Relaxed structures from a DFT study of O at the (11-24)[1-100] symmetric tilt grain boundary in hcp Ru

They can include metastable forms and reference structures, such as a clean host or a free molecule. Learned potentials proposed many of the starting structures, and made any amorphous part.

A bicrystal and its third vector (ORu120), relaxed in r2SCAN:
121
Lattice="4.6836 -6.8859 0.0004 4.6836 6.8859 0.001 0.0038 0.0012 25.849" pbc="T T T"
Ru 4.295 -2.729 -0.001
Ru 2.742 0.711 0
Ru 7.422 0.713 0
Ru 4.291 4.154 0
Ru 5.079 -5.183 1.163
Ru 1.954 -1.74 1.161
Ru 6.638 -1.738 1.162
Ru 5.08 1.703 1.162
Ru 4.28 -0.721 1.781
Ru 2.752 2.722 1.777
Ru 7.438 2.724 1.778
Ru 4.281 6.166 1.778
Ru 5.047 -3.056 2.617
Ru 1.986 0.385 2.62
Ru 6.671 0.388 2.618
Ru 5.047 3.83 2.616
Ru 4.259 -5.439 3.56
Ru 2.775 -1.996 3.558
Ru 7.458 -1.996 3.558
Ru 4.258 1.449 3.558
Ru 5.077 -0.934 4.341
Ru 1.957 2.511 4.335
Ru 6.64 2.512 4.333
Ru 5.077 5.953 4.334
Ru 4.308 -3.317 5.19
Ru 2.729 0.124 5.189
Ru 7.412 0.125 5.19
Ru 4.305 3.567 5.19
Ru 5.083 -5.69 6.01
Ru 1.949 -2.25 6.007
Ru 6.636 -2.248 6.007
Ru 5.086 1.193 6.01
Ru 4.292 -1.195 6.871
Ru 2.74 2.245 6.881
Ru 7.424 2.249 6.869
Ru 4.299 5.69 6.874
Ru 5.079 -3.572 7.692
Ru 1.964 -0.124 7.691
Ru 6.653 -0.128 7.697
Ru 5.072 3.311 7.692
Ru 2.729 -2.513 8.545
Ru 7.428 -2.506 8.527
Ru 4.305 -5.962 8.551
Ru 4.3 0.931 8.551
Ru 5.117 -1.447 9.327
Ru 1.924 1.995 9.341
Ru 6.595 1.985 9.324
Ru 5.11 5.449 9.345
Ru 4.329 -3.818 10.213
Ru 2.707 -0.382 10.264
Ru 7.397 -0.403 10.278
Ru 4.33 3.054 10.266
Ru 1.941 -2.723 11.095
Ru 6.629 -2.729 11.094
Ru 0.44 0.644 11.061
Ru 5.098 0.718 11.099
Ru 4.303 -1.702 11.726
Ru 7.369 1.764 11.723
Ru 2.765 1.729 11.758
Ru 4.287 5.133 11.76
O 4.387 -5.693 12.925
Ru 5.151 -3.905 12.925
Ru 2.011 -0.767 12.924
Ru 6.59 -0.741 12.925
Ru 5.119 2.707 12.925
Ru 4.304 -1.701 14.122
Ru 2.767 1.73 14.091
Ru 7.37 1.765 14.126
Ru 4.289 5.134 14.089
Ru 1.943 -2.722 14.752
Ru 6.631 -2.729 14.756
Ru 0.442 0.644 14.788
Ru 5.1 0.719 14.751
Ru 4.331 -3.817 15.634
Ru 2.709 -0.381 15.583
Ru 7.399 -0.402 15.572
Ru 4.333 3.055 15.584
Ru 5.12 -1.446 16.523
Ru 1.927 1.996 16.509
Ru 6.598 1.986 16.526
Ru 5.113 5.45 16.505
Ru 4.308 -5.961 17.296
Ru 2.732 -2.512 17.302
Ru 7.431 -2.504 17.323
Ru 4.303 0.932 17.299
Ru 5.082 -3.571 18.158
Ru 1.967 -0.123 18.156
Ru 6.656 -0.127 18.153
Ru 5.076 3.312 18.157
Ru 4.296 -1.194 18.977
Ru 2.744 2.246 18.968
Ru 7.428 2.251 18.981
Ru 4.303 5.692 18.975
Ru 5.088 -5.688 19.84
Ru 1.953 -2.248 19.84
Ru 6.641 -2.247 19.842
Ru 5.091 1.195 19.839
Ru 4.313 -3.315 20.657
Ru 2.734 0.125 20.66
Ru 7.417 0.127 20.66
Ru 4.31 3.569 20.659
Ru 5.083 -0.932 21.509
Ru 1.963 2.513 21.514
Ru 6.646 2.514 21.516
Ru 5.082 5.955 21.515
Ru 4.265 -5.437 22.288
Ru 2.781 -1.994 22.289
Ru 7.464 -1.994 22.292
Ru 4.264 1.451 22.292
Ru 5.054 -3.054 23.233
Ru 1.993 0.387 23.23
Ru 6.678 0.39 23.231
Ru 5.053 3.832 23.233
Ru 4.287 -0.719 24.067
Ru 2.759 2.724 24.073
Ru 7.444 2.726 24.072
Ru 4.288 6.168 24.071
Ru 5.086 -5.18 24.687
Ru 1.961 -1.737 24.687
Ru 6.645 -1.736 24.688
Ru 5.087 1.705 24.687

A bicrystal and its third vector (ORu60), relaxed in r2SCAN:
61
Lattice="4.6836 0 -0.0001 0 6.8859 -0.0003 -0.0005 -0.0011 25.9185" pbc="T T T"
Ru 2.738 0.715 0.001
Ru 4.291 4.156 0.001
Ru 0.393 1.703 1.163
Ru 1.951 5.148 1.162
Ru 2.748 2.725 1.774
Ru 4.277 6.167 1.778
Ru 1.983 0.386 2.622
Ru 0.359 3.83 2.617
Ru 4.254 1.453 3.557
Ru 2.771 4.895 3.556
Ru 1.953 2.515 4.333
Ru 0.389 5.954 4.34
Ru 2.724 0.127 5.188
Ru 4.302 3.57 5.19
Ru 0.398 1.195 6.014
Ru 1.945 4.637 6.007
Ru 2.733 2.251 6.871
Ru 4.293 5.697 6.865
Ru 0.39 3.312 7.688
Ru 1.963 6.762 7.696
Ru 2.734 4.386 8.519
Ru 4.299 0.928 8.555
Ru 1.909 1.987 9.338
Ru 0.419 5.45 9.346
Ru 4.322 3.073 10.204
Ru 2.703 6.498 10.274
Ru 0.43 0.649 11.064
Ru 1.936 4.16 11.078
Ru 2.704 1.774 11.753
Ru 4.279 5.143 11.76
O 4.401 1.193 12.96
Ru 0.529 2.958 12.959
Ru 1.955 6.066 12.962
Ru 2.703 1.77 14.166
Ru 4.278 5.141 14.159
Ru 1.935 4.157 14.842
Ru 0.428 0.646 14.855
Ru 2.702 6.495 15.645
Ru 4.321 3.07 15.714
Ru 1.909 1.984 16.581
Ru 0.418 5.447 16.574
Ru 4.298 0.924 17.364
Ru 2.733 4.382 17.4
Ru 0.389 3.309 18.232
Ru 1.962 6.759 18.223
Ru 2.732 2.248 19.049
Ru 4.292 5.694 19.054
Ru 0.397 1.191 19.905
Ru 1.944 4.634 19.912
Ru 2.723 0.123 20.731
Ru 4.301 3.567 20.73
Ru 1.952 2.512 21.586
Ru 0.388 5.95 21.58
Ru 4.253 1.449 22.362
Ru 2.77 4.891 22.364
Ru 1.982 0.383 23.297
Ru 0.358 3.827 23.303
Ru 2.747 2.722 24.145
Ru 4.276 6.164 24.141
Ru 0.392 1.699 24.756
Ru 1.95 5.145 24.757
